Relaxed surfaces of ScRhZn (Cmcm)

Miller indices refer to the conventional cell with roughly a = 4.2 Å, b = 9.2 Å, c = 5.3 Å. A slab's termination, or an adsorbate's site, needn't be the most stable one. Unless it was free, the lattice is the bulk crystal's, which may come from another functional.

A (130) slab (8 Rh, 8 Sc and 8 Zn atoms), relaxed in RPBE:
24
Lattice="5.3687 0 0 0 7.8269 0 0 0 23.4262" pbc="T T F"
Rh 1.342 4.539 7.659
Sc 1.342 1.898 7.841
Zn 2.716 6.831 7.957
Zn 5.337 6.831 7.957
Sc 4.027 4.009 8.375
Rh 4.027 1.223 8.562
Rh 1.342 0.232 9.902
Sc 1.342 5.213 10.122
Zn 2.701 2.408 10.506
Zn 5.352 2.408 10.506
Sc 4.027 7.411 10.758
Rh 4.027 4.627 11.014
Rh 1.342 3.623 12.412
Sc 1.342 0.839 12.668
Zn 0.016 5.842 12.92
Zn 2.668 5.842 12.92
Sc 4.027 3.037 13.304
Rh 4.027 0.191 13.525
Rh 1.342 7.027 14.864
Sc 1.342 4.241 15.051
Zn 0.031 1.419 15.469
Zn 2.653 1.419 15.469
Sc 4.027 6.352 15.585
Rh 4.027 3.711 15.768

A (130) slab with H added as an adsorbate (1 H, 16 Rh, 16 Sc and 16 Zn atoms), relaxed in RPBE with the first 24 atoms held:
49
Lattice="5.3687 7.8269 0 -5.3687 7.8269 0 0 0 23.4262" pbc="T T F"
Rh 1.342 4.539 6.409
Rh 1.342 12.366 6.409
Sc -4.027 9.725 6.591
Sc 1.342 9.725 6.591
Zn -2.653 6.831 6.707
Zn -0.031 6.831 6.707
Zn 2.716 6.831 6.707
Zn -0.031 14.658 6.707
Sc -1.342 4.009 7.125
Sc -1.342 11.836 7.125
Rh -1.342 9.05 7.312
Rh 4.027 9.05 7.312
Rh -4.027 8.059 8.652
Rh 1.342 8.059 8.652
Sc 1.342 5.213 8.872
Sc 1.342 13.04 8.872
Zn -0.016 2.408 9.256
Zn -2.668 10.235 9.256
Zn -0.016 10.235 9.256
Zn 2.701 10.235 9.256
Sc -1.342 7.411 9.508
Sc 4.027 7.411 9.508
Rh -1.342 4.627 9.764
Rh -1.342 12.453 9.764
Rh 1.355 3.617 11.18
Rh 1.333 11.448 11.169
Sc -4.031 8.671 11.415
Sc 1.34 8.665 11.399
Zn -2.712 5.838 11.664
Zn 0.016 5.835 11.665
Zn 2.664 5.849 11.662
Zn 0.007 13.669 11.67
Sc -1.336 3.048 12.055
Sc -1.346 10.864 12.087
Rh -1.355 8.014 12.236
Rh 4.026 8.04 12.239
Rh -4.036 7.028 13.608
Rh 1.321 7.082 13.561
Sc 1.343 4.267 13.84
Sc 1.344 12.063 13.806
Zn 0.024 1.427 14.212
Zn -2.718 9.226 14.212
Zn 2.66 9.247 14.21
Zn 0.033 9.303 14.192
Sc -1.346 6.375 14.323
Sc 3.999 6.369 14.325
Rh -1.342 3.727 14.515
Rh -1.349 11.494 14.617
H 2.902 4.8 15.321

A (130) slab with H added as an adsorbate (1 H, 16 Rh, 16 Sc and 16 Zn atoms), relaxed in RPBE with the first 24 atoms held:
49
Lattice="5.3687 7.8269 0 -5.3687 7.8269 0 0 0 23.4262" pbc="T T F"
Rh 1.342 4.539 6.409
Rh 1.342 12.366 6.409
Sc -4.027 9.725 6.591
Sc 1.342 9.725 6.591
Zn -2.653 6.831 6.707
Zn -0.031 6.831 6.707
Zn 2.716 6.831 6.707
Zn -0.031 14.658 6.707
Sc -1.342 4.009 7.125
Sc -1.342 11.836 7.125
Rh -1.342 9.05 7.312
Rh 4.027 9.05 7.312
Rh -4.027 8.059 8.652
Rh 1.342 8.059 8.652
Sc 1.342 5.213 8.872
Sc 1.342 13.04 8.872
Zn -0.016 2.408 9.256
Zn -2.668 10.235 9.256
Zn -0.016 10.235 9.256
Zn 2.701 10.235 9.256
Sc -1.342 7.411 9.508
Sc 4.027 7.411 9.508
Rh -1.342 4.627 9.764
Rh -1.342 12.453 9.764
Rh 1.342 3.606 11.167
Rh 1.342 11.45 11.151
Sc -4.027 8.645 11.423
Sc 1.342 8.681 11.372
Zn -2.687 5.832 11.684
Zn 0.028 5.826 11.681
Zn 2.657 5.826 11.681
Zn 0.003 13.659 11.684
Sc -1.345 3.01 12.045
Sc -1.339 10.837 12.045
Rh -1.304 7.985 12.289
Rh 3.988 7.985 12.289
Rh -4.027 7.008 13.604
Rh 1.342 6.944 13.731
Sc 1.342 4.188 13.829
Sc 1.342 12.06 13.793
Zn 0.024 1.375 14.213
Zn -2.709 9.202 14.213
Zn 0.043 9.213 14.199
Zn 2.641 9.213 14.199
Sc -1.274 6.29 14.383
Sc 3.958 6.29 14.383
Rh -1.375 3.663 14.511
Rh -1.309 11.49 14.511
H 1.342 6.056 15.18

A (130) slab with H added as an adsorbate (1 H, 16 Rh, 16 Sc and 16 Zn atoms), relaxed in RPBE with the first 24 atoms held:
49
Lattice="5.3687 7.8269 0 -5.3687 7.8269 0 0 0 23.4262" pbc="T T F"
Rh 1.342 4.539 6.409
Rh 1.342 12.366 6.409
Sc -4.027 9.725 6.591
Sc 1.342 9.725 6.591
Zn -2.653 6.831 6.707
Zn -0.031 6.831 6.707
Zn 2.716 6.831 6.707
Zn -0.031 14.658 6.707
Sc -1.342 4.009 7.125
Sc -1.342 11.836 7.125
Rh -1.342 9.05 7.312
Rh 4.027 9.05 7.312
Rh -4.027 8.059 8.652
Rh 1.342 8.059 8.652
Sc 1.342 5.213 8.872
Sc 1.342 13.04 8.872
Zn -0.016 2.408 9.256
Zn -2.668 10.235 9.256
Zn -0.016 10.235 9.256
Zn 2.701 10.235 9.256
Sc -1.342 7.411 9.508
Sc 4.027 7.411 9.508
Rh -1.342 4.627 9.764
Rh -1.342 12.453 9.764
Rh 1.347 3.624 11.16
Rh 1.337 11.45 11.16
Sc -4.024 8.666 11.43
Sc 1.339 8.666 11.43
Zn 2.697 5.827 11.713
Zn -2.713 5.85 11.668
Zn 0.028 5.85 11.668
Zn -0.012 13.654 11.713
Sc -1.342 3.053 12.047
Sc -1.342 10.837 12.033
Rh -1.342 8.019 12.279
Rh 4.027 8.045 12.272
Rh -4.028 7.053 13.624
Rh 1.343 7.053 13.624
Sc 1.361 4.281 13.796
Sc 1.324 12.107 13.796
Zn 0.035 1.462 14.206
Zn 2.65 9.289 14.206
Sc -1.342 6.359 14.338
Zn -2.722 9.232 14.261
Zn 0.038 9.232 14.261
Sc 4.027 6.458 14.37
Rh -1.342 3.745 14.498
Rh -1.342 11.519 14.472
H -1.342 10.202 15.536

A (130) slab with CO added as an adsorbate (1 C, 1 O, 16 Rh, 16 Sc and 16 Zn atoms), relaxed in RPBE with the first 24 atoms held:
50
Lattice="5.3687 7.8269 0 -5.3687 7.8269 0 0 0 23.4262" pbc="T T F"
Rh 1.342 4.539 6.409
Rh 1.342 12.366 6.409
Sc -4.027 9.725 6.591
Sc 1.342 9.725 6.591
Zn -2.653 6.831 6.707
Zn -0.031 6.831 6.707
Zn 2.716 6.831 6.707
Zn -0.031 14.658 6.707
Sc -1.342 4.009 7.125
Sc -1.342 11.836 7.125
Rh -1.342 9.05 7.312
Rh 4.027 9.05 7.312
Rh -4.027 8.059 8.652
Rh 1.342 8.059 8.652
Sc 1.342 5.213 8.872
Sc 1.342 13.04 8.872
Zn -0.016 2.408 9.256
Zn -2.668 10.235 9.256
Zn -0.016 10.235 9.256
Zn 2.701 10.235 9.256
Sc -1.342 7.411 9.508
Sc 4.027 7.411 9.508
Rh -1.342 4.627 9.764
Rh -1.342 12.453 9.764
Rh 1.342 3.608 11.147
Rh 1.342 11.447 11.169
Sc 1.342 8.646 11.416
Sc -4.027 8.654 11.377
Zn -2.714 5.829 11.716
Zn 0.009 5.829 11.671
Zn 2.676 5.829 11.671
Zn 0.03 13.656 11.716
Sc -1.345 3.011 12.03
Sc -1.339 10.838 12.03
Rh -1.397 7.971 12.302
Rh 4.083 7.97 12.304
Rh 1.342 6.997 13.613
Sc 1.343 4.205 13.772
Sc 1.342 11.971 13.793
Rh -4.027 6.926 13.965
Zn 0.033 1.434 14.155
Zn 0.027 9.203 14.207
Zn 2.657 9.204 14.206
Zn -2.717 9.261 14.153
Sc -1.274 6.298 14.379
Sc 3.96 6.298 14.38
Rh -1.319 3.675 14.491
Rh -1.364 11.502 14.492
C -4.016 6.597 15.798
O -4.008 6.458 16.968

A (130) slab (16 Rh, 16 Sc and 16 Zn atoms), relaxed in RPBE with the first 24 atoms held:
48
Lattice="5.3687 7.8269 0 -5.3687 7.8269 0 0 0 23.4262" pbc="T T F"
Rh 1.342 4.539 6.409
Rh 1.342 12.366 6.409
Sc -4.027 9.725 6.591
Sc 1.342 9.725 6.591
Zn -2.653 6.831 6.707
Zn -0.031 6.831 6.707
Zn 2.716 6.831 6.707
Zn -0.031 14.658 6.707
Sc -1.342 4.009 7.125
Sc -1.342 11.836 7.125
Rh -1.342 9.05 7.312
Rh 4.027 9.05 7.312
Rh -4.027 8.059 8.652
Rh 1.342 8.059 8.652
Sc 1.342 5.213 8.872
Sc 1.342 13.04 8.872
Zn -0.016 2.408 9.256
Zn -2.668 10.235 9.256
Zn -0.016 10.235 9.256
Zn 2.701 10.235 9.256
Sc -1.342 7.411 9.508
Sc 4.027 7.411 9.508
Rh -1.342 4.627 9.764
Rh -1.342 12.453 9.764
Rh 1.342 3.623 11.162
Rh 1.342 11.448 11.162
Sc -4.027 8.667 11.413
Sc 1.342 8.666 11.417
Zn -2.701 5.842 11.67
Zn 0.016 5.842 11.67
Zn 2.668 5.843 11.67
Zn 0.017 13.669 11.67
Sc -1.342 3.034 12.051
Sc -1.342 10.861 12.051
Rh -1.344 8.018 12.273
Rh 4.029 8.018 12.274
Rh -4.027 7.032 13.613
Rh 1.342 7.029 13.617
Sc 1.343 4.243 13.795
Sc 1.342 12.07 13.792
Zn 0.033 1.422 14.22
Zn -2.716 9.25 14.218
Zn 0.031 9.248 14.219
Zn 2.654 9.248 14.219
Sc -1.339 6.356 14.34
Sc 4.025 6.356 14.341
Rh -1.342 3.716 14.509
Rh -1.342 11.543 14.509

A (130) slab (10 Rh, 10 Sc and 10 Zn atoms), relaxed in r2SCAN:
30
Lattice="5.2866 0 0 0 7.6827 0 0 0 25.7565" pbc="T T F"
Rh 1.322 4.436 7.724
Sc 1.322 1.817 7.797
Zn 2.681 6.668 7.973
Zn 5.249 6.668 7.973
Sc 3.965 3.904 8.374
Rh 3.965 1.156 8.56
Rh 1.322 0.202 9.835
Sc 1.322 5.092 10.138
Zn 2.656 2.325 10.456
Zn 5.274 2.325 10.456
Sc 3.965 7.228 10.722
Rh 3.965 4.478 10.999
Rh 1.322 3.49 12.358
Sc 1.322 0.763 12.541
Zn 0 5.663 12.878
Zn 2.643 5.663 12.878
Sc 3.965 2.88 13.216
Rh 3.965 0.152 13.398
Rh 1.322 6.848 14.758
Sc 1.322 4.097 15.034
Zn 0.012 1.317 15.3
Zn 2.631 1.317 15.3
Sc 3.965 6.233 15.619
Rh 3.965 3.44 15.922
Rh 1.322 2.487 17.197
Sc 1.322 7.422 17.382
Zn 0.037 4.657 17.784
Zn 2.606 4.657 17.784
Sc 3.965 1.825 17.96
Rh 3.965 6.889 18.032

A (021) slab (20 Rh, 20 Sc and 20 Zn atoms), relaxed in r2SCAN:
60
Lattice="4.1338 0 0 0 13.9319 0 0 0 32.1126" pbc="T T F"
Zn 0 0.088 7.553
Sc 2.067 2.171 8.193
Sc 0 8.97 8.265
Rh 2.067 13.475 8.915
Zn 2.067 4.974 8.97
Zn 0 11.815 8.991
Rh 0 6.472 9.12
Rh 0 3.394 9.367
Rh 2.067 10.242 9.381
Sc 0 0.678 10.326
Sc 2.067 7.624 10.372
Zn 2.067 3.001 10.892
Zn 0 9.939 10.919
Sc 0 5.224 11.446
Sc 2.067 12.16 11.416
Rh 0 2.517 12.355
Rh 2.067 9.48 12.396
Zn 2.067 0.959 12.611
Zn 0 7.923 12.662
Rh 0 13.333 12.809
Rh 2.067 6.372 12.875
Sc 2.067 3.669 13.749
Sc 0 10.644 13.755
Zn 0 5.904 14.347
Zn 2.067 12.867 14.307
Sc 0 1.191 14.903
Sc 2.067 8.158 14.945
Rh 2.067 5.442 15.839
Rh 0 12.412 15.81
Zn 0 3.901 16.056
Zn 2.067 10.867 16.056
Rh 2.067 2.361 16.273
Rh 0 9.323 16.303
Sc 0 6.612 17.21
Sc 2.067 13.577 17.168
Zn 0 1.899 17.765
Zn 2.067 8.868 17.806
Sc 2.067 4.134 18.364
Sc 0 11.091 18.358
Rh 2.067 1.431 19.238
Rh 0 8.402 19.304
Zn 2.067 6.844 19.501
Zn 0 13.812 19.451
Rh 2.067 12.255 19.717
Rh 0 5.286 19.757
Sc 0 2.579 20.666
Sc 2.067 9.575 20.697
Zn 2.067 4.802 21.22
Zn 0 11.795 21.193
Sc 2.067 0.179 21.74
Sc 0 7.124 21.786
Rh 0 4.409 22.745
Rh 2.067 11.493 22.732
Rh 0 1.331 22.992
Zn 2.067 2.829 23.143
Zn 0 9.92 23.122
Rh 2.067 8.26 23.198
Sc 0 12.765 23.848
Sc 2.067 5.632 23.92
Zn 0 7.715 24.56

A (001) slab (6 Rh, 6 Sc and 6 Zn atoms), relaxed in r2SCAN with the first 6 atoms held:
18
Lattice="4.1338 0 0 2.0669 4.536 0 0 0 29.4382" pbc="T T F"
Rh 2.067 0.834 12.737
Sc 4.134 2.632 12.737
Zn 0 0 14.058
Sc 2.067 1.904 15.38
Rh 4.134 3.702 15.38
Zn 0 0 16.702
Sc 4.134 2.755 7.546
Rh 2.067 1.061 7.697
Zn 4.134 0.03 8.711
Sc 2.067 1.916 10.087
Rh 4.134 3.708 10.086
Zn 4.134 0.006 11.407
Sc 4.134 2.625 18.004
Rh 2.067 0.835 18.059
Zn 2.067 4.483 19.325
Sc 2.067 1.812 20.616
Rh 4.134 3.639 20.656
Zn 2.067 4.365 21.96

A (011) slab (10 Rh, 10 Sc and 10 Zn atoms), relaxed in r2SCAN:
30
Lattice="4.1338 0 0 0 10.5001 0 0 0 25.4789" pbc="T T F"
Rh 0 3.943 7.804
Zn 2.067 2.506 8.064
Sc 2.067 10.112 8.113
Zn 0 7.789 8.185
Sc 2.067 5.45 8.452
Rh 0 1.138 8.868
Rh 2.067 7.887 9.63
Sc 0 3.55 10.271
Zn 2.067 1.238 10.454
Zn 0 6.486 10.464
Sc 0 9.451 10.628
Rh 2.067 5.135 11.2
Rh 0 1.319 12.016
Sc 2.067 7.489 12.537
Zn 0 5.177 12.739
Zn 2.067 10.427 12.739
Sc 2.067 2.864 12.942
Rh 0 9.034 13.463
Rh 2.067 5.218 14.279
Sc 0 0.902 14.851
Zn 0 3.868 15.015
Zn 2.067 9.115 15.025
Sc 0 6.803 15.208
Rh 2.067 2.466 15.849
Rh 0 9.215 16.611
Sc 2.067 4.903 17.027
Zn 0 2.564 17.294
Sc 2.067 0.242 17.366
Zn 2.067 7.847 17.415
Rh 0 6.41 17.675
